Relaxed structures: P-1 HfZrO4(001) [baddeleyite (001)] on Cmc21 Zn2PN3(100)

1 cell of HfZrO4(001) on 1 of Zn2PN3(100), with [100] along [001]; the film is strained by +4.7% and −3.9% in the plane and −0.8% along its normal. The learned potential PET-MAD placed the film on the substrate, for up to three pairs of terminations. DFT then relaxed up to 6 Å on each side of the interface, with the rest of the substrate held and the rest of the film rigid, and the same atoms of each slab alone.

The interface (8 Hf, 24 N, 32 O, 8 P, 16 Zn and 8 Zr atoms), relaxed in r2SCAN+rVV10:
96
Lattice="4.9199 0 0 0 5.4378 0 0 0 51.84" pbc="T T F"
N 1.987 1.644 6.77
N 4.447 3.795 6.771
Zn 0.092 1.952 6.856
Zn 2.554 3.486 6.859
N 4.109 0.652 8.139
P 2.394 0.882 8.12
P 4.854 4.558 8.121
N 1.65 4.788 8.141
N 1.997 1.648 9.498
N 4.457 3.79 9.498
Zn 0.005 1.855 9.722
Zn 2.465 3.583 9.721
Zn 2.457 0.866 11.271
Zn 4.915 4.571 11.271
N 4.45 1.066 11.475
N 1.99 4.371 11.475
P 4.857 1.851 12.819
N 1.639 2.075 12.819
N 4.099 3.363 12.819
P 2.397 3.587 12.819
N 4.45 1.066 14.163
N 1.99 4.371 14.163
Zn 2.459 0.866 14.353
Zn 4.919 4.572 14.353
Zn 4.919 1.853 15.94
Zn 2.459 3.584 15.94
N 1.99 1.653 16.13
N 4.45 3.785 16.13
N 4.099 0.644 17.473
P 2.397 0.868 17.473
P 4.857 4.57 17.473
N 1.639 4.794 17.473
N 1.988 1.661 18.814
N 4.446 3.779 18.819
Zn 0 1.849 19.012
Zn 2.455 3.591 19.028
Zn 2.468 0.865 20.57
Zn 0 4.561 20.585
N 4.45 1.047 20.771
N 1.989 4.386 20.822
P 4.864 1.804 22.141
N 1.637 2.064 22.061
N 4.103 3.331 22.123
P 2.4 3.561 22.148
Zn 2.512 0.83 23.523
N 4.459 1.014 23.477
Zn 0.03 4.518 23.527
N 2.035 4.314 23.551
O 1.639 1.887 24.866
O 4.391 4.501 25.422
Zr 2.531 3.546 25.665
Hf 0.286 0.899 25.96
O 3.693 2.064 26.386
O 1.886 5.189 26.855
O 1.366 2.579 27.264
O 4.573 0.305 27.986
Hf 2.825 1.368 28.233
Zr 0.688 4.089 28.585
O 3.905 3.006 28.863
O 2.221 5.248 29.568
O 1.699 2.361 29.826
O 0.019 4.631 30.602
Zr 3.205 3.566 30.816
Hf 1.101 0.854 31.207
O 4.295 1.91 31.427
O 2.62 5.12 32.199
O 2.088 2.508 32.408
O 0.411 0.283 33.176
Hf 3.605 1.34 33.4
Zr 1.502 4.067 33.792
O 4.688 3.002 34.005
O 3.034 5.25 34.791
O 2.499 2.375 35
O 0.848 4.62 35.784
Zr 4.034 3.554 35.998
Hf 1.93 0.842 36.39
O 0.204 1.898 36.609
O 3.449 5.108 37.382
O 2.918 2.496 37.59
O 1.24 0.271 38.358
Hf 4.434 1.328 38.583
Zr 2.331 4.055 38.974
O 0.597 2.99 39.187
O 3.828 5.265 39.954
O 3.325 2.373 40.238
O 1.618 4.646 40.916
Zr 4.853 3.529 41.214
Hf 2.717 0.811 41.564
O 1.003 1.916 41.852
O 4.147 5.037 42.507
O 3.721 2.452 42.983
O 1.854 0.093 43.436
Hf 0.336 1.315 43.881
Zr 3.019 4.119 44.143
O 1.408 2.83 44.636
O 4.19 0.026 45.062

The strained slab of P-1 HfZrO4(001) [baddeleyite (001)] alone (8 Hf, 32 O and 8 Zr atoms), relaxed in r2SCAN+rVV10:
48
Lattice="4.9199 0 0 0 5.4378 0 0 0 33.6" pbc="T T F"
O 1.343 2.138 6.639
O 4.149 4.769 7.101
Zr 2.508 3.482 7.553
Hf 0.284 0.859 7.831
O 3.679 2.075 8.256
O 1.825 5.162 8.726
O 1.392 2.577 9.189
O 4.548 0.281 9.867
Hf 2.824 1.362 10.136
Zr 0.686 4.085 10.486
O 3.917 2.98 10.772
O 2.219 5.239 11.462
O 1.705 2.349 11.739
O 0.021 4.62 12.508
Zr 3.208 3.555 12.722
Hf 1.104 0.843 13.114
O 4.297 1.899 13.333
O 2.622 5.109 14.106
O 2.091 2.497 14.314
O 0.413 0.272 15.082
Hf 3.608 1.329 15.307
Zr 1.505 4.056 15.698
O 4.691 2.991 15.911
O 3.036 5.239 16.697
O 2.502 2.365 16.906
O 0.85 4.609 17.691
Zr 4.037 3.543 17.904
Hf 1.933 0.831 18.296
O 0.206 1.887 18.515
O 3.451 5.097 19.288
O 2.92 2.485 19.497
O 1.242 0.26 20.265
Hf 4.437 1.317 20.489
Zr 2.334 4.045 20.88
O 0.6 2.98 21.094
O 3.83 5.254 21.86
O 3.328 2.363 22.144
O 1.621 4.635 22.822
Zr 4.855 3.518 23.12
Hf 2.72 0.8 23.471
O 1.006 1.905 23.759
O 4.149 5.027 24.413
O 3.723 2.441 24.89
O 1.857 0.082 25.343
Hf 0.339 1.304 25.787
Zr 3.022 4.108 26.05
O 1.41 2.82 26.542
O 4.192 0.015 26.968

The interface (8 Hf, 24 N, 32 O, 8 P, 16 Zn and 8 Zr atoms), relaxed in r2SCAN+rVV10:
96
Lattice="4.9199 0 0 0 5.4378 0 0 0 51.84" pbc="T T F"
N 1.987 1.644 6.769
N 4.447 3.795 6.77
Zn 0.092 1.952 6.856
Zn 2.554 3.486 6.858
N 4.109 0.652 8.139
P 2.394 0.882 8.12
P 4.854 4.558 8.12
N 1.65 4.788 8.14
N 1.997 1.648 9.498
N 4.457 3.79 9.497
Zn 0.005 1.855 9.721
Zn 2.465 3.583 9.721
Zn 2.457 0.866 11.27
Zn 4.915 4.571 11.271
N 4.45 1.066 11.475
N 1.99 4.371 11.475
P 4.857 1.851 12.818
N 1.639 2.075 12.818
N 4.099 3.363 12.818
P 2.397 3.587 12.818
N 4.45 1.066 14.162
N 1.99 4.371 14.162
Zn 2.459 0.866 14.352
Zn 4.919 4.572 14.352
Zn 4.919 1.853 15.939
Zn 2.459 3.584 15.939
N 1.99 1.653 16.129
N 4.45 3.785 16.129
N 4.099 0.644 17.473
P 2.397 0.868 17.473
P 4.857 4.57 17.473
N 1.639 4.794 17.473
N 1.985 1.659 18.818
N 4.448 3.776 18.813
Zn 4.914 1.847 19.033
Zn 2.459 3.587 19.009
Zn 2.459 0.878 20.585
Zn 0.008 4.573 20.569
N 4.447 1.051 20.827
N 1.99 4.392 20.763
N 1.641 2.111 22.118
N 4.096 3.376 22.057
P 2.405 3.636 22.134
P 4.858 1.879 22.153
Zn 2.488 0.931 23.524
N 2.002 4.431 23.465
Zn 0.056 4.615 23.519
N 4.495 1.13 23.56
O 4.115 3.541 24.853
O 1.905 0.951 25.404
Hf 0.071 1.887 25.665
Zr 2.747 4.536 25.928
O 1.242 3.356 26.376
O 4.351 0.267 26.834
O 3.839 2.821 27.252
O 2.135 5.133 27.979
Zr 0.39 4.051 28.231
Hf 3.165 1.339 28.583
O 1.467 2.406 28.863
O 4.689 0.199 29.559
O 4.166 3.024 29.817
O 2.467 0.777 30.578
Hf 0.741 1.835 30.802
Zr 3.558 4.562 31.193
O 1.824 3.497 31.407
O 0.17 0.307 32.192
O 4.556 2.87 32.401
O 2.904 5.114 33.186
Zr 1.171 4.049 33.399
Hf 3.986 1.337 33.791
O 2.26 2.393 34.011
O 0.585 0.165 34.783
O 0.054 2.991 34.992
O 3.296 0.766 35.76
Hf 1.57 1.823 35.984
Zr 4.387 4.55 36.376
O 2.653 3.485 36.589
O 0.999 0.295 37.374
O 0.465 2.858 37.584
O 3.733 5.103 38.368
Zr 2 4.037 38.582
Hf 4.816 1.325 38.973
O 3.089 2.381 39.193
O 1.38 0.126 39.942
O 0.878 2.956 40.233
O 4.072 0.72 40.896
Hf 2.39 1.821 41.202
Zr 0.238 4.548 41.548
O 3.469 3.412 41.856
O 1.676 0.334 42.489
O 1.292 2.862 42.995
O 4.304 5.273 43.429
Zr 2.819 4.014 43.926
Hf 0.575 1.224 44.116
O 3.934 2.512 44.661
O 1.742 5.348 45.063

The strained slab of P-1 HfZrO4(001) [baddeleyite (001)] alone (8 Hf, 32 O and 8 Zr atoms), relaxed in r2SCAN+rVV10:
48
Lattice="4.9199 0 0 0 5.4378 0 0 0 33.6" pbc="T T F"
O 3.817 3.26 6.626
O 1.646 0.664 7.072
Hf 0.05 1.949 7.578
Zr 2.745 4.581 7.778
O 1.241 3.338 8.253
O 4.278 0.291 8.711
O 3.874 2.822 9.192
O 2.102 5.162 9.854
Zr 0.397 4.052 10.14
Hf 3.166 1.334 10.489
O 1.483 2.426 10.781
O 4.689 0.202 11.459
O 4.176 3.029 11.74
O 2.47 0.776 12.49
Hf 0.745 1.834 12.714
Zr 3.561 4.561 13.106
O 1.828 3.496 13.319
O 0.173 0.306 14.105
O 4.559 2.869 14.314
O 2.907 5.113 15.098
Zr 1.174 4.048 15.312
Hf 3.99 1.336 15.704
O 2.263 2.392 15.923
O 0.588 0.164 16.696
O 0.057 2.99 16.904
O 3.299 0.765 17.672
Hf 1.574 1.822 17.896
Zr 4.391 4.549 18.288
O 2.657 3.484 18.501
O 1.002 0.294 19.287
O 0.468 2.857 19.496
O 3.736 5.102 20.281
Zr 2.003 4.036 20.494
Hf 4.819 1.324 20.886
O 3.092 2.38 21.105
O 1.384 0.125 21.854
O 0.881 2.955 22.146
O 4.075 0.719 22.808
Hf 2.393 1.82 23.115
Zr 0.242 4.547 23.461
O 3.473 3.411 23.769
O 1.679 0.333 24.401
O 1.295 2.861 24.907
O 4.308 5.272 25.342
Zr 2.822 4.013 25.839
Hf 0.578 1.223 26.029
O 3.937 2.511 26.574
O 1.745 5.348 26.976
